Relaxed structures from a DFT study of cyclo[CH2CH2CH2CH2CH] adsorbed on Si-terminated IrSi(011) (axes b < a < c)

They can include metastable forms and reference structures, such as a clean host or a free molecule. Learned potentials proposed many of the starting structures, and made any amorphous part.

A slab (C5H9Ir48Si48), relaxed in rev-vdW-DF2 with the first 48 atoms held:
110
Lattice="13.176 0 0 -5.5698 11.9409 0 0 0 25" pbc="T T F"
Si 6.923 2.416 6
Si -0.296 2.818 6
Si 2.237 5.401 6
Si 8.194 5.803 6
Si -2.449 8.386 6
Si 3.507 8.788 6
Si 6.04 11.371 6
Si -1.179 11.774 6
Ir 0.398 0.6 6.788
Ir 4.62 2.107 6.788
Ir 8.888 3.585 6.788
Ir -0.066 5.092 6.788
Ir 4.201 6.571 6.788
Ir 8.423 8.078 6.788
Ir -0.485 9.556 6.788
Ir 3.737 11.063 6.788
Ir 6.696 0.194 7.05
Ir 10.963 1.672 7.05
Ir 2.009 3.179 7.05
Ir 6.277 4.657 7.05
Ir -2.677 6.164 7.05
Ir 1.59 7.643 7.05
Ir 5.812 9.15 7.05
Ir -3.096 10.628 7.05
Si 2.703 0.961 7.837
Si 8.66 1.364 7.837
Si 11.193 3.947 7.837
Si 3.973 4.349 7.837
Si 6.506 6.932 7.837
Si -0.713 7.334 7.837
Si 1.82 9.917 7.837
Si 7.777 10.319 7.837
Si 12.434 0.724 8.916
Si 5.215 1.126 8.916
Si 7.747 3.709 8.916
Si 0.528 4.111 8.916
Si 3.061 6.694 8.916
Si 9.018 7.096 8.916
Si -1.625 9.68 8.916
Si 4.331 10.082 8.916
Ir 10.131 0.415 9.704
Ir 1.222 1.894 9.704
Ir 5.444 3.401 9.704
Ir 9.712 4.879 9.704
Ir 0.758 6.386 9.704
Ir 5.025 7.864 9.704
Ir -3.929 9.371 9.704
Ir 0.339 10.849 9.704
Ir 7.522 1.508 9.904
Ir -1.377 2.977 9.912
Ir 2.832 4.488 9.905
Ir 7.117 5.96 9.889
Ir -1.85 7.475 9.913
Ir 2.428 8.946 9.91
Ir 6.642 10.458 9.914
Ir -2.264 11.924 9.904
Si 3.522 2.271 10.735
Si 9.501 2.654 10.738
Si -1.18 5.26 10.745
Si 4.823 5.632 10.718
Si 7.313 8.239 10.748
Si 0.131 8.623 10.743
Si 2.633 11.23 10.735
Si -4.558 11.608 10.752
Si 0.108 2.153 11.885
Si 6.09 2.527 11.929
Si 8.608 5.143 11.875
Si 1.442 5.479 11.875
Si 3.918 8.111 11.888
Si -3.234 8.479 11.887
Si -0.781 11.102 11.879
Si 5.265 11.454 11.884
Ir 2.177 3.267 12.546
Ir 6.299 4.855 12.52
Ir 6.851 0.292 12.559
Ir 10.975 1.86 12.583
Ir -2.524 6.266 12.604
Ir 1.61 7.823 12.579
Ir 5.96 9.237 12.602
Ir -3.084 10.818 12.598
Ir 4.196 1.348 12.773
Ir 8.36 2.891 12.793
Ir -0.49 4.34 12.808
Ir 3.674 5.834 12.751
Ir 8.003 7.325 12.811
Ir -0.994 8.862 12.807
Ir 3.318 10.307 12.8
Ir 7.491 11.854 12.816
Si 9.096 0.654 13.397
Si 1.867 1.08 13.421
Si 10.343 4.047 13.415
Si -0.268 6.623 13.414
Si 5.654 6.995 13.411
Si 8.213 9.607 13.412
Si 0.987 10.022 13.403
Si 4.414 3.646 13.655
H 4.667 0.823 15.086
H 6.487 2.403 15.41
C 4.622 3.608 15.558
H 2.405 3.553 15.693
H 4.975 4.621 15.815
H 2.539 1.201 16.025
C 5.597 2.522 16.05
C 4.732 1.26 16.111
C 3.294 3.267 16.281
C 3.341 1.742 16.564
H 5.153 0.47 16.751
H 5.953 2.786 17.062
H 3.24 3.831 17.226
H 3.177 1.539 17.632

A slab (C5H9Ir48Si48), relaxed in rev-vdW-DF2 with the first 48 atoms held:
110
Lattice="13.176 0 0 -5.5698 11.9409 0 0 0 25" pbc="T T F"
Si 6.923 2.416 6
Si -0.296 2.818 6
Si 2.237 5.401 6
Si 8.194 5.803 6
Si -2.449 8.386 6
Si 3.507 8.788 6
Si 6.04 11.371 6
Si -1.179 11.774 6
Ir 0.398 0.6 6.788
Ir 4.62 2.107 6.788
Ir 8.888 3.585 6.788
Ir -0.066 5.092 6.788
Ir 4.201 6.571 6.788
Ir 8.423 8.078 6.788
Ir -0.485 9.556 6.788
Ir 3.737 11.063 6.788
Ir 6.696 0.194 7.05
Ir 10.963 1.672 7.05
Ir 2.009 3.179 7.05
Ir 6.277 4.657 7.05
Ir -2.677 6.164 7.05
Ir 1.59 7.643 7.05
Ir 5.812 9.15 7.05
Ir -3.096 10.628 7.05
Si 2.703 0.961 7.837
Si 8.66 1.364 7.837
Si 11.193 3.947 7.837
Si 3.973 4.349 7.837
Si 6.506 6.932 7.837
Si -0.713 7.334 7.837
Si 1.82 9.917 7.837
Si 7.777 10.319 7.837
Si 12.434 0.724 8.916
Si 5.215 1.126 8.916
Si 7.747 3.709 8.916
Si 0.528 4.111 8.916
Si 3.061 6.694 8.916
Si 9.018 7.096 8.916
Si -1.625 9.68 8.916
Si 4.331 10.082 8.916
Ir 10.131 0.415 9.704
Ir 1.222 1.894 9.704
Ir 5.444 3.401 9.704
Ir 9.712 4.879 9.704
Ir 0.758 6.386 9.704
Ir 5.025 7.864 9.704
Ir -3.929 9.371 9.704
Ir 0.339 10.849 9.704
Ir 7.521 1.506 9.887
Ir -1.378 2.976 9.913
Ir 2.839 4.489 9.912
Ir 7.114 5.961 9.913
Ir -1.853 7.469 9.905
Ir 2.427 8.941 9.905
Ir 6.639 10.46 9.91
Ir -2.255 11.931 9.905
Si 3.517 2.269 10.738
Si 9.502 2.647 10.748
Si -1.17 5.254 10.748
Si 4.823 5.633 10.747
Si 7.317 8.242 10.742
Si 0.129 8.63 10.741
Si 2.628 11.228 10.716
Si -4.554 11.61 10.736
Si 0.107 2.15 11.883
Si 6.149 2.512 11.873
Si 8.606 5.131 11.887
Si 1.465 5.49 11.885
Si 3.911 8.104 11.877
Si -3.229 8.464 11.879
Si -0.729 11.067 11.924
Si 5.251 11.456 11.888
Ir 6.869 0.298 12.508
Ir 10.979 1.844 12.601
Ir 2.174 3.272 12.584
Ir 6.302 4.84 12.607
Ir -2.511 6.255 12.589
Ir 1.596 7.841 12.56
Ir 5.967 9.244 12.579
Ir -3.074 10.81 12.565
Ir 4.214 1.336 12.794
Ir 8.382 2.887 12.812
Ir -0.473 4.337 12.813
Ir 3.697 5.871 12.809
Ir 8.01 7.323 12.807
Ir -1 8.855 12.778
Ir 3.291 10.278 12.755
Ir 7.496 11.843 12.8
Si 9.076 0.621 13.411
Si 1.874 1.059 13.398
Si 4.422 3.623 13.415
Si 10.362 4.042 13.41
Si -0.253 6.626 13.411
Si 5.673 7.036 13.414
Si 8.223 9.609 13.405
Si 0.99 10.022 13.66
H 5.068 0.048 15.094
H -1.48 8.768 15.172
C 0.82 10.26 15.557
H 0.788 8.059 15.869
H 1.83 10.575 15.873
H -2.408 10.838 15.908
C -0.249 11.324 15.942
C -1.162 9.054 16.203
C 0.362 8.985 16.29
C -1.491 10.536 16.437
H 5.714 0.041 16.732
H -1.679 8.368 16.891
H 0.679 9.036 17.347
H -1.657 10.721 17.51

A slab (C5H9Ir48Si48), relaxed in rev-vdW-DF2 with the first 48 atoms held:
110
Lattice="13.176 0 0 -5.5698 11.9409 0 0 0 25" pbc="T T F"
Si 6.923 2.416 6
Si -0.296 2.818 6
Si 2.237 5.401 6
Si 8.194 5.803 6
Si -2.449 8.386 6
Si 3.507 8.788 6
Si 6.04 11.371 6
Si -1.179 11.774 6
Ir 0.398 0.6 6.788
Ir 4.62 2.107 6.788
Ir 8.888 3.585 6.788
Ir -0.066 5.092 6.788
Ir 4.201 6.571 6.788
Ir 8.423 8.078 6.788
Ir -0.485 9.556 6.788
Ir 3.737 11.063 6.788
Ir 6.696 0.194 7.05
Ir 10.963 1.672 7.05
Ir 2.009 3.179 7.05
Ir 6.277 4.657 7.05
Ir -2.677 6.164 7.05
Ir 1.59 7.643 7.05
Ir 5.812 9.15 7.05
Ir -3.096 10.628 7.05
Si 2.703 0.961 7.837
Si 8.66 1.364 7.837
Si 11.193 3.947 7.837
Si 3.973 4.349 7.837
Si 6.506 6.932 7.837
Si -0.713 7.334 7.837
Si 1.82 9.917 7.837
Si 7.777 10.319 7.837
Si 12.434 0.724 8.916
Si 5.215 1.126 8.916
Si 7.747 3.709 8.916
Si 0.528 4.111 8.916
Si 3.061 6.694 8.916
Si 9.018 7.096 8.916
Si -1.625 9.68 8.916
Si 4.331 10.082 8.916
Ir 10.131 0.415 9.704
Ir 1.222 1.894 9.704
Ir 5.444 3.401 9.704
Ir 9.712 4.879 9.704
Ir 0.758 6.386 9.704
Ir 5.025 7.864 9.704
Ir -3.929 9.371 9.704
Ir 0.339 10.849 9.704
Ir 7.525 1.502 9.913
Ir -1.38 2.971 9.905
Ir 2.835 4.492 9.905
Ir 7.113 5.963 9.912
Ir -1.855 7.472 9.905
Ir 2.43 8.945 9.887
Ir 6.64 10.46 9.913
Ir -2.258 11.931 9.91
Si 3.516 2.273 10.735
Si 9.501 2.653 10.748
Si -1.165 5.258 10.739
Si 4.814 5.639 10.738
Si 7.311 8.245 10.746
Si 0.133 8.62 10.716
Si 2.627 11.223 10.747
Si -4.555 11.608 10.742
Si 0.104 2.143 11.879
Si 6.148 2.498 11.883
Si 8.6 5.14 11.884
Si 1.406 5.51 11.924
Si 3.921 8.126 11.874
Si -3.241 8.462 11.876
Si -0.769 11.093 11.888
Si 5.256 11.46 11.886
Ir 1.61 7.843 12.51
Ir 6.844 0.28 12.6
Ir 10.974 1.86 12.59
Ir 2.165 3.276 12.564
Ir 6.29 4.845 12.584
Ir -2.501 6.252 12.558
Ir 5.966 9.249 12.606
Ir -3.077 10.807 12.579
Ir 4.202 1.35 12.799
Ir 8.374 2.897 12.813
Ir -0.484 4.328 12.776
Ir 3.674 5.875 12.793
Ir 8.002 7.324 12.808
Ir -1.009 8.819 12.755
Ir 3.317 10.308 12.812
Ir 7.495 11.846 12.807
Si 9.097 0.65 13.41
Si 1.87 1.065 13.405
Si 4.411 3.638 13.398
Si 10.356 4.063 13.411
Si 5.658 7.031 13.415
Si 8.222 9.607 13.414
Si 0.97 9.98 13.411
Si -0.27 6.625 13.66
H 2.139 6.111 15.095
H -0.34 3.848 15.163
C 0.011 6.565 15.558
H 1.925 3.898 15.918
H -1.962 5.585 15.86
C 1.432 6.055 15.943
H -0.14 7.61 15.879
C -0.225 4.254 16.197
C -0.944 5.599 16.285
C 1.253 4.597 16.44
H 1.858 6.695 16.732
H -0.624 3.488 16.879
H -1.04 5.904 17.343
H 1.483 4.529 17.515

A slab (C5H9Ir48Si48), relaxed in rev-vdW-DF2 with the first 48 atoms held:
110
Lattice="13.176 0 0 -5.5698 11.9409 0 0 0 25" pbc="T T F"
Si 6.923 2.416 6
Si -0.296 2.818 6
Si 2.237 5.401 6
Si 8.194 5.803 6
Si -2.449 8.386 6
Si 3.507 8.788 6
Si 6.04 11.371 6
Si -1.179 11.774 6
Ir 0.398 0.6 6.788
Ir 4.62 2.107 6.788
Ir 8.888 3.585 6.788
Ir -0.066 5.092 6.788
Ir 4.201 6.571 6.788
Ir 8.423 8.078 6.788
Ir -0.485 9.556 6.788
Ir 3.737 11.063 6.788
Ir 6.696 0.194 7.05
Ir 10.963 1.672 7.05
Ir 2.009 3.179 7.05
Ir 6.277 4.657 7.05
Ir -2.677 6.164 7.05
Ir 1.59 7.643 7.05
Ir 5.812 9.15 7.05
Ir -3.096 10.628 7.05
Si 2.703 0.961 7.837
Si 8.66 1.364 7.837
Si 11.193 3.947 7.837
Si 3.973 4.349 7.837
Si 6.506 6.932 7.837
Si -0.713 7.334 7.837
Si 1.82 9.917 7.837
Si 7.777 10.319 7.837
Si 12.434 0.724 8.916
Si 5.215 1.126 8.916
Si 7.747 3.709 8.916
Si 0.528 4.111 8.916
Si 3.061 6.694 8.916
Si 9.018 7.096 8.916
Si -1.625 9.68 8.916
Si 4.331 10.082 8.916
Ir 10.131 0.415 9.704
Ir 1.222 1.894 9.704
Ir 5.444 3.401 9.704
Ir 9.712 4.879 9.704
Ir 0.758 6.386 9.704
Ir 5.025 7.864 9.704
Ir -3.929 9.371 9.704
Ir 0.339 10.849 9.704
Ir 7.519 1.504 9.904
Ir -1.374 2.976 9.896
Ir 2.837 4.49 9.913
Ir 7.115 5.962 9.911
Ir -1.847 7.475 9.914
Ir 2.425 8.942 9.906
Ir 6.638 10.464 9.907
Ir -2.259 11.934 9.912
Si 3.508 2.275 10.746
Si 9.511 2.645 10.727
Si -1.177 5.257 10.747
Si 4.819 5.636 10.744
Si 7.317 8.245 10.739
Si 2.635 11.233 10.731
Si -4.556 11.609 10.734
Si 0.13 8.624 10.753
Si 0.117 2.157 11.876
Si 6.134 2.497 11.876
Si 8.604 5.129 11.886
Si 1.456 5.494 11.888
Si 3.911 8.111 11.879
Si -3.222 8.472 11.885
Si -0.769 11.109 11.888
Si 5.207 11.486 11.93
Ir 6.87 0.285 12.549
Ir 10.984 1.871 12.543
Ir 2.163 3.281 12.604
Ir 6.299 4.84 12.583
Ir -2.527 6.257 12.601
Ir 1.604 7.831 12.596
Ir 5.966 9.251 12.572
Ir -3.081 10.817 12.582
Ir 4.201 1.355 12.806
Ir 8.367 2.855 12.759
Ir -0.486 4.34 12.808
Ir 3.695 5.875 12.809
Ir 8.006 7.325 12.803
Ir -0.994 8.873 12.818
Ir 3.315 10.294 12.755
Ir 7.481 11.847 12.785
Si 1.857 1.061 13.412
Si 4.42 3.638 13.414
Si 10.341 4.024 13.41
Si -0.274 6.623 13.411
Si 5.674 7.038 13.408
Si 8.215 9.612 13.397
Si 0.996 10.037 13.428
Si 9.093 0.644 13.661
H 11.846 1.572 15.198
H 5.5 11.236 15.459
C 9.219 0.524 15.567
H 8.378 2.58 15.668
H 2.853 11.744 15.824
H 10.593 3.378 15.986
C 10.59 0.059 16.095
C 11.41 1.352 16.191
C 8.99 1.885 16.271
C 10.399 2.455 16.568
H 12.247 1.276 16.901
H 4.888 11.553 17.096
H 8.436 1.718 17.209
H 10.488 2.744 17.625
